Relaxed point defects in Co3NiSi8 (Pm-3m)

Each is one defect in a periodic cell, named by the atoms that it adds and removes. Nearby atoms may have rearranged, and its site needn't be the most stable one. Unless it was free, the lattice is the bulk crystal's, which may come from another functional.

One Co vacancy (Co23Ni8Si64), relaxed in r2SCAN:
95
Lattice="10.6473 0 0 0 10.6473 0 0 0 10.6473" pbc="T T T"
Ni 0 0.015 0.015
Ni 5.324 0.005 0.005
Co 2.622 2.662 0.031
Co 8.026 2.662 0.031
Ni 0 5.308 0.015
Ni 5.324 5.318 0.005
Co 2.668 7.985 0.002
Co 7.979 7.985 0.002
Si 3.985 1.34 1.34
Si 6.662 1.34 1.34
Si 3.985 3.983 1.34
Si 6.662 3.983 1.34
Si 1.344 6.678 1.336
Si 9.304 6.678 1.336
Si 1.344 9.293 1.336
Si 9.304 9.293 1.336
Si 1.297 1.363 1.363
Si 9.35 1.363 1.363
Si 1.297 3.961 1.363
Si 9.35 3.961 1.363
Si 3.971 6.654 1.35
Si 6.676 6.654 1.35
Si 3.971 9.317 1.35
Si 6.676 9.317 1.35
Co 2.622 0.031 2.662
Co 8.026 0.031 2.662
Co 5.324 2.662 2.662
Co 2.622 5.292 2.662
Co 8.026 5.292 2.662
Co 0 7.985 2.662
Co 5.324 7.985 2.662
Si 3.985 1.34 3.983
Si 6.662 1.34 3.983
Si 1.297 1.363 3.961
Si 9.35 1.363 3.961
Si 1.297 3.961 3.961
Si 3.985 3.983 3.983
Si 6.662 3.983 3.983
Si 9.35 3.961 3.961
Si 1.344 6.678 3.988
Si 3.971 6.654 3.973
Si 6.676 6.654 3.973
Si 9.304 6.678 3.988
Si 1.344 9.293 3.988
Si 3.971 9.317 3.973
Si 6.676 9.317 3.973
Si 9.304 9.293 3.988
Ni 0 0.015 5.308
Ni 5.324 0.005 5.318
Co 2.622 2.662 5.292
Co 8.026 2.662 5.292
Ni 0 5.308 5.308
Ni 5.324 5.318 5.318
Co 2.668 7.985 5.322
Co 7.979 7.985 5.322
Si 1.344 1.336 6.678
Si 9.304 1.336 6.678
Si 3.971 1.35 6.654
Si 6.676 1.35 6.654
Si 1.344 3.988 6.678
Si 3.971 3.973 6.654
Si 6.676 3.973 6.654
Si 9.304 3.988 6.678
Si 1.346 6.66 6.66
Si 3.988 6.666 6.666
Si 6.659 6.666 6.666
Si 9.301 6.66 6.66
Si 1.346 9.311 6.66
Si 3.988 9.305 6.666
Si 6.659 9.305 6.666
Si 9.301 9.311 6.66
Co 2.668 0.002 7.985
Co 7.979 0.002 7.985
Co 0 2.662 7.985
Co 5.324 2.662 7.985
Co 2.668 5.322 7.985
Co 7.979 5.322 7.985
Co 0 7.985 7.985
Co 5.324 7.985 7.985
Si 1.344 1.336 9.293
Si 9.304 1.336 9.293
Si 3.971 1.35 9.317
Si 6.676 1.35 9.317
Si 1.344 3.988 9.293
Si 3.971 3.973 9.317
Si 6.676 3.973 9.317
Si 9.304 3.988 9.293
Si 1.346 6.66 9.311
Si 3.988 6.666 9.305
Si 6.659 6.666 9.305
Si 9.301 6.66 9.311
Si 1.346 9.311 9.311
Si 3.988 9.305 9.305
Si 6.659 9.305 9.305
Si 9.301 9.311 9.311

One Ni vacancy (Co24Ni7Si64), relaxed in r2SCAN:
95
Lattice="10.6473 0 0 0 10.6473 0 0 0 10.6473" pbc="T T T"
Ni 5.324 0 0
Co 2.637 2.637 0
Co 8.011 2.637 0
Ni 0 5.324 0
Ni 5.324 5.324 0
Co 2.637 8.011 0
Co 8.011 8.011 0
Si 1.307 1.307 1.307
Si 3.986 1.344 1.344
Si 6.661 1.344 1.344
Si 9.34 1.307 1.307
Si 1.344 3.986 1.344
Si 3.973 3.973 1.337
Si 6.675 3.973 1.337
Si 9.303 3.986 1.344
Si 1.344 6.661 1.344
Si 3.973 6.675 1.337
Si 6.675 6.675 1.337
Si 9.303 6.661 1.344
Si 1.307 9.34 1.307
Si 3.986 9.303 1.344
Si 6.661 9.303 1.344
Si 9.34 9.34 1.307
Co 2.637 0 2.637
Co 8.011 0 2.637
Co 0 2.637 2.637
Co 0 8.011 2.637
Co 5.324 2.66 2.66
Co 2.66 5.324 2.66
Co 7.987 5.324 2.66
Co 5.324 7.987 2.66
Si 1.344 1.344 3.986
Si 3.973 1.337 3.973
Si 6.675 1.337 3.973
Si 9.303 1.344 3.986
Si 1.337 3.973 3.973
Si 3.982 3.982 3.982
Si 6.665 3.982 3.982
Si 9.31 3.973 3.973
Si 1.337 6.675 3.973
Si 3.982 6.665 3.982
Si 6.665 6.665 3.982
Si 9.31 6.675 3.973
Si 1.344 9.303 3.986
Si 3.973 9.31 3.973
Si 6.675 9.31 3.973
Si 9.303 9.303 3.986
Ni 0 0 5.324
Ni 5.324 0 5.324
Co 2.66 2.66 5.324
Co 7.987 2.66 5.324
Ni 0 5.324 5.324
Ni 5.324 5.324 5.324
Co 2.66 7.987 5.324
Co 7.987 7.987 5.324
Si 1.344 1.344 6.661
Si 3.973 1.337 6.675
Si 6.675 1.337 6.675
Si 9.303 1.344 6.661
Si 1.337 3.973 6.675
Si 3.982 3.982 6.665
Si 6.665 3.982 6.665
Si 9.31 3.973 6.675
Si 1.337 6.675 6.675
Si 3.982 6.665 6.665
Si 6.665 6.665 6.665
Si 9.31 6.675 6.675
Si 1.344 9.303 6.661
Si 3.973 9.31 6.675
Si 6.675 9.31 6.675
Si 9.303 9.303 6.661
Co 2.637 0 8.011
Co 8.011 0 8.011
Co 0 2.637 8.011
Co 5.324 2.66 7.987
Co 2.66 5.324 7.987
Co 7.987 5.324 7.987
Co 0 8.011 8.011
Co 5.324 7.987 7.987
Si 1.307 1.307 9.34
Si 3.986 1.344 9.303
Si 6.661 1.344 9.303
Si 9.34 1.307 9.34
Si 1.344 3.986 9.303
Si 3.973 3.973 9.31
Si 6.675 3.973 9.31
Si 9.303 3.986 9.303
Si 1.344 6.661 9.303
Si 3.973 6.675 9.31
Si 6.675 6.675 9.31
Si 9.303 6.661 9.303
Si 1.307 9.34 9.34
Si 3.986 9.303 9.303
Si 6.661 9.303 9.303
Si 9.34 9.34 9.34

One Si vacancy (Co24Ni8Si63), relaxed in r2SCAN:
95
Lattice="10.6473 0 0 0 10.6473 0 0 0 10.6473" pbc="T T T"
Ni 5.306 5.306 0.007
Co 8.005 8.005 0.005
Ni 0.077 0.077 0.077
Co 2.601 2.601 0.06
Si 4.013 1.343 1.343
Si 6.664 1.342 1.342
Si 9.268 1.341 1.341
Si 1.343 4.013 1.343
Si 6.667 3.984 1.343
Si 9.326 3.96 1.33
Si 1.342 6.664 1.342
Si 3.984 6.667 1.343
Si 6.666 6.666 1.342
Si 9.303 6.668 1.342
Si 1.341 9.268 1.341
Si 3.96 9.326 1.33
Si 6.668 9.303 1.342
Si 9.329 9.329 1.349
Si 3.964 3.964 1.353
Co 2.601 0.06 2.601
Co 0.06 2.601 2.601
Co 5.34 2.673 2.673
Co 2.673 5.34 2.673
Co 8.007 5.306 2.654
Co 5.306 8.007 2.654
Co 10.636 7.967 2.671
Co 7.967 10.636 2.671
Si 9.351 3.937 3.937
Si 3.937 9.351 3.937
Si 1.343 1.343 4.013
Si 6.667 1.343 3.984
Si 9.326 1.33 3.96
Si 3.964 1.353 3.964
Si 1.353 3.964 3.964
Si 3.988 3.988 3.988
Si 6.679 3.988 3.988
Si 1.343 6.667 3.984
Si 3.988 6.679 3.988
Si 6.664 6.664 3.963
Si 9.299 6.657 3.988
Si 1.33 9.326 3.96
Si 6.657 9.299 3.988
Si 9.296 9.296 3.987
Ni 5.306 0.007 5.306
Co 2.673 2.673 5.34
Co 8.007 2.654 5.306
Ni 0.007 5.306 5.306
Ni 5.329 5.329 5.329
Co 2.654 8.007 5.306
Co 7.978 7.978 5.33
Ni 10.637 10.637 5.341
Si 1.342 1.342 6.664
Si 3.984 1.343 6.667
Si 6.666 1.342 6.666
Si 9.303 1.342 6.668
Si 1.343 3.984 6.667
Si 3.988 3.988 6.679
Si 6.664 3.963 6.664
Si 9.299 3.988 6.657
Si 1.342 6.666 6.666
Si 3.963 6.664 6.664
Si 6.667 6.667 6.667
Si 9.324 6.665 6.665
Si 1.342 9.303 6.668
Si 3.988 9.299 6.657
Si 6.665 9.324 6.665
Si 9.299 9.299 6.671
Co 8.005 0.005 8.005
Co 5.306 2.654 8.007
Co 10.636 2.671 7.967
Co 2.654 5.306 8.007
Co 7.978 5.33 7.978
Co 0.005 8.005 8.005
Co 5.33 7.978 7.978
Co 2.671 10.636 7.967
Si 1.341 1.341 9.268
Si 3.96 1.33 9.326
Si 6.668 1.342 9.303
Si 9.329 1.349 9.329
Si 1.33 3.96 9.326
Si 6.657 3.988 9.299
Si 9.296 3.987 9.296
Si 1.342 6.668 9.303
Si 3.988 6.657 9.299
Si 6.665 6.665 9.324
Si 9.299 6.671 9.299
Si 1.349 9.329 9.329
Si 3.987 9.296 9.296
Si 6.671 9.299 9.299
Si 9.342 9.342 9.342
Si 3.937 3.937 9.351
Co 7.967 2.671 10.636
Ni 10.637 5.341 10.637
Co 2.671 7.967 10.636
Ni 5.341 10.637 10.637
